Relaxed structures from a DFT study of H2S adsorbed on bare Pt(111)

They can include metastable forms and reference structures, such as a clean host or a free molecule. Learned potentials proposed many of the starting structures, and made any amorphous part.

A slab (H2Pt64S), relaxed in r2SCAN+rVV10 with the first 32 atoms held:
67
Lattice="11.1024 0 0 -5.5512 9.615 0 0 0 24" pbc="T T F"
Pt 0 1.603 5
Pt 2.776 1.603 5
Pt 5.551 1.603 5
Pt 8.327 1.603 5
Pt -1.388 4.006 5
Pt 1.388 4.006 5
Pt 4.163 4.006 5
Pt 6.939 4.006 5
Pt -2.776 6.41 5
Pt 0 6.41 5
Pt 2.776 6.41 5
Pt 5.551 6.41 5
Pt -4.163 8.814 5
Pt -1.388 8.814 5
Pt 1.388 8.814 5
Pt 4.163 8.814 5
Pt 1.388 0.801 7.266
Pt 4.163 0.801 7.266
Pt 6.939 0.801 7.266
Pt 9.715 0.801 7.266
Pt 0 3.205 7.266
Pt 2.776 3.205 7.266
Pt 5.551 3.205 7.266
Pt 8.327 3.205 7.266
Pt -1.388 5.609 7.266
Pt 1.388 5.609 7.266
Pt 4.163 5.609 7.266
Pt 6.939 5.609 7.266
Pt -2.776 8.012 7.266
Pt 0 8.012 7.266
Pt 2.776 8.012 7.266
Pt 5.551 8.012 7.266
Pt 0.002 0.003 9.502
Pt 8.323 0.003 9.502
Pt -1.389 2.404 9.51
Pt 1.386 2.4 9.502
Pt 4.163 2.405 9.509
Pt 6.939 2.4 9.502
Pt -2.773 4.809 9.502
Pt -0.005 4.808 9.502
Pt 2.773 4.807 9.508
Pt 5.552 4.807 9.507
Pt -1.389 7.228 9.542
Pt 1.387 7.212 9.509
Pt 4.162 7.213 9.508
Pt 6.937 7.211 9.509
Pt -2.761 9.606 9.546
Pt -0.015 9.607 9.542
Pt -0.006 1.606 11.793
Pt 2.757 1.632 11.784
Pt 5.566 1.632 11.783
Pt 8.33 1.606 11.795
Pt -1.39 4.002 11.795
Pt 1.384 4.007 11.791
Pt 4.161 4.013 11.792
Pt 6.938 4.006 11.79
Pt -2.794 6.382 11.784
Pt 0.014 6.381 11.784
Pt 2.778 6.408 11.793
Pt 5.544 6.408 11.792
Pt -4.199 8.814 11.783
Pt 1.42 8.815 11.783
Pt 4.16 8.816 11.791
Pt -1.384 8.812 11.913
S -1.407 8.82 14.191
H -1.072 7.539 14.482
H -0.159 9.259 14.485

A slab (H2Pt64S), relaxed in r2SCAN+rVV10 with the first 32 atoms held:
67
Lattice="11.1024 0 0 -5.5512 9.615 0 0 0 24" pbc="T T F"
Pt 0 1.603 5
Pt 2.776 1.603 5
Pt 5.551 1.603 5
Pt 8.327 1.603 5
Pt -1.388 4.006 5
Pt 1.388 4.006 5
Pt 4.163 4.006 5
Pt 6.939 4.006 5
Pt -2.776 6.41 5
Pt 0 6.41 5
Pt 2.776 6.41 5
Pt 5.551 6.41 5
Pt -4.163 8.814 5
Pt -1.388 8.814 5
Pt 1.388 8.814 5
Pt 4.163 8.814 5
Pt 1.388 0.801 7.266
Pt 4.163 0.801 7.266
Pt 6.939 0.801 7.266
Pt 9.715 0.801 7.266
Pt 0 3.205 7.266
Pt 2.776 3.205 7.266
Pt 5.551 3.205 7.266
Pt 8.327 3.205 7.266
Pt -1.388 5.609 7.266
Pt 1.388 5.609 7.266
Pt 4.163 5.609 7.266
Pt 6.939 5.609 7.266
Pt -2.776 8.012 7.266
Pt 0 8.012 7.266
Pt 2.776 8.012 7.266
Pt 5.551 8.012 7.266
Pt 2.776 0.002 9.509
Pt 8.328 0 9.51
Pt 1.387 2.403 9.507
Pt 4.166 2.403 9.508
Pt 6.944 2.404 9.501
Pt 9.711 2.405 9.502
Pt -2.775 4.824 9.541
Pt 0.002 4.807 9.509
Pt 2.777 4.81 9.508
Pt 5.552 4.808 9.509
Pt -4.148 7.204 9.542
Pt -1.403 7.202 9.546
Pt 1.385 7.214 9.502
Pt 4.167 7.215 9.502
Pt 0.001 9.611 9.502
Pt 5.551 9.611 9.502
Pt 0 1.602 11.79
Pt 2.777 1.61 11.792
Pt 5.554 1.604 11.791
Pt 8.328 1.598 11.794
Pt -1.37 3.979 11.783
Pt 1.395 4.004 11.792
Pt 4.16 4.004 11.793
Pt 6.924 3.977 11.783
Pt 0.035 6.41 11.784
Pt 2.778 6.412 11.791
Pt 5.519 6.411 11.784
Pt -4.178 8.843 11.784
Pt -1.37 8.844 11.783
Pt 1.393 8.817 11.793
Pt 4.16 8.817 11.795
Pt -2.779 6.408 11.913
S -2.764 6.426 14.191
H 8.133 5.119 14.487
H 7.05 6.737 14.478

A slab (H2Pt64S), relaxed in r2SCAN+rVV10 with the first 32 atoms held:
67
Lattice="11.1024 0 0 -5.5512 9.615 0 0 0 24" pbc="T T F"
Pt 0 1.603 5
Pt 2.776 1.603 5
Pt 5.551 1.603 5
Pt 8.327 1.603 5
Pt -1.388 4.006 5
Pt 1.388 4.006 5
Pt 4.163 4.006 5
Pt 6.939 4.006 5
Pt -2.776 6.41 5
Pt 0 6.41 5
Pt 2.776 6.41 5
Pt 5.551 6.41 5
Pt -4.163 8.814 5
Pt -1.388 8.814 5
Pt 1.388 8.814 5
Pt 4.163 8.814 5
Pt 1.388 0.801 7.266
Pt 4.163 0.801 7.266
Pt 6.939 0.801 7.266
Pt 9.715 0.801 7.266
Pt 0 3.205 7.266
Pt 2.776 3.205 7.266
Pt 5.551 3.205 7.266
Pt 8.327 3.205 7.266
Pt -1.388 5.609 7.266
Pt 1.388 5.609 7.266
Pt 4.163 5.609 7.266
Pt 6.939 5.609 7.266
Pt -2.776 8.012 7.266
Pt 0 8.012 7.266
Pt 2.776 8.012 7.266
Pt 5.551 8.012 7.266
Pt 0.003 0.004 9.502
Pt 8.325 0.003 9.502
Pt -1.387 2.404 9.51
Pt 1.388 2.401 9.502
Pt 4.164 2.405 9.509
Pt 6.94 2.4 9.502
Pt -2.771 4.809 9.502
Pt -0.003 4.809 9.502
Pt 2.775 4.807 9.508
Pt 5.554 4.808 9.508
Pt -4.163 7.212 9.509
Pt -1.387 7.228 9.542
Pt 1.39 7.211 9.509
Pt 4.165 7.214 9.508
Pt -2.76 9.608 9.542
Pt -0.015 9.606 9.545
Pt -0.003 1.606 11.795
Pt 2.761 1.632 11.784
Pt 5.569 1.633 11.783
Pt 8.332 1.606 11.793
Pt -1.386 4.002 11.795
Pt 1.388 4.007 11.79
Pt 4.165 4.014 11.792
Pt 6.942 4.008 11.791
Pt -2.79 6.381 11.784
Pt 0.018 6.383 11.783
Pt 2.783 6.408 11.792
Pt 5.548 6.408 11.793
Pt -4.195 8.816 11.784
Pt 1.423 8.815 11.783
Pt 4.166 8.816 11.791
Pt -1.391 8.812 11.913
S -1.372 8.829 14.191
H -1.625 7.53 14.486
H -2.647 9.188 14.481

A slab (H2Pt64S), relaxed in r2SCAN+rVV10 with the first 32 atoms held:
67
Lattice="11.1024 0 0 -5.5512 9.615 0 0 0 24" pbc="T T F"
Pt 0 1.603 5
Pt 2.776 1.603 5
Pt 5.551 1.603 5
Pt 8.327 1.603 5
Pt -1.388 4.006 5
Pt 1.388 4.006 5
Pt 4.163 4.006 5
Pt 6.939 4.006 5
Pt -2.776 6.41 5
Pt 0 6.41 5
Pt 2.776 6.41 5
Pt 5.551 6.41 5
Pt -4.163 8.814 5
Pt -1.388 8.814 5
Pt 1.388 8.814 5
Pt 4.163 8.814 5
Pt 1.388 0.801 7.266
Pt 4.163 0.801 7.266
Pt 6.939 0.801 7.266
Pt 9.715 0.801 7.266
Pt 0 3.205 7.266
Pt 2.776 3.205 7.266
Pt 5.551 3.205 7.266
Pt 8.327 3.205 7.266
Pt -1.388 5.609 7.266
Pt 1.388 5.609 7.266
Pt 4.163 5.609 7.266
Pt 6.939 5.609 7.266
Pt -2.776 8.012 7.266
Pt 0 8.012 7.266
Pt 2.776 8.012 7.266
Pt 5.551 8.012 7.266
Pt -1.384 2.404 9.502
Pt 1.384 2.404 9.502
Pt 4.162 2.401 9.508
Pt 6.94 2.401 9.508
Pt 0 4.824 9.545
Pt 2.776 4.806 9.509
Pt 5.551 4.808 9.507
Pt 8.325 4.806 9.509
Pt -4.161 7.213 9.502
Pt -1.374 7.201 9.542
Pt 1.374 7.201 9.542
Pt 4.161 7.213 9.502
Pt -5.551 9.613 9.51
Pt -2.777 9.609 9.502
Pt 0 9.614 9.509
Pt 2.777 9.61 9.502
Pt -0.001 1.595 11.793
Pt 2.775 1.598 11.791
Pt 5.551 1.605 11.793
Pt 8.327 1.598 11.791
Pt -1.406 3.974 11.783
Pt 1.404 3.975 11.783
Pt 4.168 4 11.792
Pt 6.933 4 11.792
Pt -2.809 6.407 11.784
Pt 2.808 6.407 11.783
Pt 5.551 6.409 11.79
Pt -4.168 8.814 11.795
Pt -1.406 8.84 11.784
Pt 1.405 8.84 11.783
Pt 4.168 8.814 11.795
Pt -0.001 6.413 11.913
S 0 6.386 14.191
H 1.004 7.248 14.484
H -0.942 7.315 14.485

A slab (H2Pt64S), relaxed in rev-vdW-DF2 with the first 32 atoms held:
67
Lattice="11.1835 0 0 -5.5917 9.6852 0 0 0 24.1752" pbc="T T F"
Pt 0 1.615 5.037
Pt 2.796 1.615 5.037
Pt 5.591 1.615 5.037
Pt 8.388 1.615 5.037
Pt -1.398 4.035 5.037
Pt 1.398 4.035 5.037
Pt 4.193 4.035 5.037
Pt 6.99 4.035 5.037
Pt -2.796 6.457 5.037
Pt 0 6.457 5.037
Pt 2.796 6.457 5.037
Pt 5.592 6.457 5.037
Pt -4.193 8.878 5.037
Pt -1.398 8.878 5.037
Pt 1.398 8.878 5.037
Pt 4.193 8.878 5.037
Pt 1.398 0.807 7.319
Pt 4.193 0.807 7.319
Pt 6.99 0.807 7.319
Pt 9.786 0.807 7.319
Pt 0 3.228 7.319
Pt 2.796 3.228 7.319
Pt 5.592 3.228 7.319
Pt 8.388 3.228 7.319
Pt -1.398 5.65 7.319
Pt 1.398 5.65 7.319
Pt 4.193 5.65 7.319
Pt 6.99 5.65 7.319
Pt -2.796 8.07 7.319
Pt 0 8.07 7.319
Pt 2.796 8.07 7.319
Pt 5.592 8.07 7.319
Pt 0.002 0.002 9.572
Pt 8.385 0.003 9.571
Pt -1.399 2.421 9.579
Pt 1.396 2.418 9.572
Pt 4.193 2.422 9.578
Pt 6.99 2.418 9.571
Pt -2.793 4.843 9.571
Pt -0.005 4.843 9.571
Pt 2.793 4.842 9.577
Pt 5.592 4.842 9.577
Pt -1.399 7.279 9.608
Pt 1.397 7.264 9.578
Pt 4.192 7.266 9.577
Pt 6.988 7.263 9.578
Pt -2.782 9.677 9.612
Pt -0.015 9.678 9.608
Pt -0.005 1.617 11.876
Pt 2.779 1.643 11.866
Pt 5.605 1.642 11.866
Pt 8.39 1.617 11.877
Pt -1.4 4.031 11.877
Pt 1.395 4.036 11.874
Pt 4.192 4.042 11.875
Pt 6.989 4.035 11.873
Pt -2.814 6.43 11.866
Pt 0.014 6.429 11.866
Pt 2.798 6.455 11.876
Pt 5.584 6.454 11.875
Pt -4.227 8.878 11.867
Pt 1.428 8.879 11.866
Pt 4.191 8.88 11.874
Pt -1.395 8.876 11.992
S -1.422 8.888 14.299
H -1.138 7.582 14.584
H -0.142 9.269 14.587

A slab (H2Pt64S), relaxed in vdW-DF2 with the first 32 atoms held:
67
Lattice="11.6431 0 0 -5.8215 10.0832 0 0 0 25.1688" pbc="T T F"
Pt 0 1.681 5.244
Pt 2.911 1.681 5.244
Pt 5.821 1.681 5.244
Pt 8.732 1.681 5.244
Pt -1.456 4.201 5.244
Pt 1.456 4.201 5.244
Pt 4.366 4.201 5.244
Pt 7.277 4.201 5.244
Pt -2.911 6.722 5.244
Pt 0 6.722 5.244
Pt 2.911 6.722 5.244
Pt 5.821 6.722 5.244
Pt -4.366 9.243 5.244
Pt -1.456 9.243 5.244
Pt 1.456 9.243 5.244
Pt 4.366 9.243 5.244
Pt 1.456 0.84 7.62
Pt 4.366 0.84 7.62
Pt 7.277 0.84 7.62
Pt 10.188 0.84 7.62
Pt 0 3.361 7.62
Pt 2.911 3.361 7.62
Pt 5.821 3.361 7.62
Pt 8.732 3.361 7.62
Pt -1.456 5.882 7.62
Pt 1.456 5.882 7.62
Pt 4.366 5.882 7.62
Pt 7.277 5.882 7.62
Pt -2.911 8.402 7.62
Pt 0 8.402 7.62
Pt 2.911 8.402 7.62
Pt 5.821 8.402 7.62
Pt 0.004 0.004 9.96
Pt 8.727 0.005 9.959
Pt -1.456 2.521 9.973
Pt 1.454 2.515 9.96
Pt 4.366 2.521 9.968
Pt 7.278 2.515 9.96
Pt -2.905 5.044 9.96
Pt -0.007 5.043 9.959
Pt 2.907 5.041 9.968
Pt 5.824 5.04 9.968
Pt -4.366 7.562 9.968
Pt -1.457 7.587 10.018
Pt 1.453 7.564 9.969
Pt 4.365 7.566 9.968
Pt -2.89 10.071 10.021
Pt -0.022 10.072 10.018
Pt -0.006 1.684 12.376
Pt 2.887 1.724 12.358
Pt 5.844 1.724 12.358
Pt 8.738 1.685 12.378
Pt -1.456 4.194 12.378
Pt 1.451 4.201 12.372
Pt 4.365 4.212 12.372
Pt 7.28 4.2 12.371
Pt -2.937 6.681 12.359
Pt 0.024 6.679 12.358
Pt 2.917 6.718 12.373
Pt 5.812 6.717 12.372
Pt -4.417 9.242 12.356
Pt 1.505 9.244 12.357
Pt 4.364 9.247 12.372
Pt -1.449 9.239 12.517
S -1.504 9.264 14.924
H -1.14 7.991 15.222
H -0.27 9.742 15.226

A slab (H2Pt64S), relaxed in RPBE with the first 32 atoms held:
67
Lattice="11.2922 0 0 -5.6461 9.7794 0 0 0 24.4104" pbc="T T F"
Pt 0 1.63 5.085
Pt 2.824 1.63 5.085
Pt 5.646 1.63 5.085
Pt 8.469 1.63 5.085
Pt -1.412 4.074 5.085
Pt 1.412 4.074 5.085
Pt 4.234 4.074 5.085
Pt 7.058 4.074 5.085
Pt -2.824 6.52 5.085
Pt 0 6.52 5.085
Pt 2.823 6.52 5.085
Pt 5.646 6.52 5.085
Pt -4.234 8.965 5.085
Pt -1.412 8.965 5.085
Pt 1.412 8.965 5.085
Pt 4.234 8.965 5.085
Pt 1.412 0.815 7.39
Pt 4.234 0.815 7.39
Pt 7.058 0.815 7.39
Pt 9.881 0.815 7.39
Pt 0 3.26 7.39
Pt 2.823 3.26 7.39
Pt 5.646 3.26 7.39
Pt 8.469 3.26 7.39
Pt -1.412 5.705 7.39
Pt 1.412 5.705 7.39
Pt 4.234 5.705 7.39
Pt 7.058 5.705 7.39
Pt -2.824 8.149 7.39
Pt 0 8.149 7.39
Pt 2.823 8.149 7.39
Pt 5.646 8.149 7.39
Pt 0.003 0.003 9.66
Pt 8.465 0.003 9.66
Pt -1.412 2.445 9.668
Pt 1.411 2.44 9.66
Pt 4.234 2.445 9.667
Pt 7.058 2.44 9.66
Pt -2.819 4.891 9.66
Pt -0.005 4.891 9.66
Pt 2.821 4.889 9.666
Pt 5.648 4.889 9.666
Pt 1.411 7.335 9.667
Pt 4.234 7.337 9.667
Pt 7.057 7.334 9.667
Pt -1.413 7.356 9.709
Pt -2.805 9.769 9.71
Pt -0.019 9.769 9.708
Pt -0.005 1.633 11.989
Pt 8.473 1.633 11.99
Pt 2.805 1.662 11.976
Pt 5.663 1.662 11.977
Pt -1.412 4.069 11.99
Pt 1.409 4.075 11.986
Pt 4.234 4.082 11.987
Pt 7.059 4.074 11.985
Pt -2.843 6.489 11.977
Pt 0.017 6.488 11.977
Pt 2.827 6.517 11.988
Pt 5.639 6.516 11.987
Pt -4.272 8.964 11.976
Pt 1.448 8.965 11.977
Pt 4.233 8.966 11.986
Pt -1.406 8.961 12.149
S -1.468 8.994 14.475
H -1.166 7.708 14.807
H -0.214 9.41 14.808
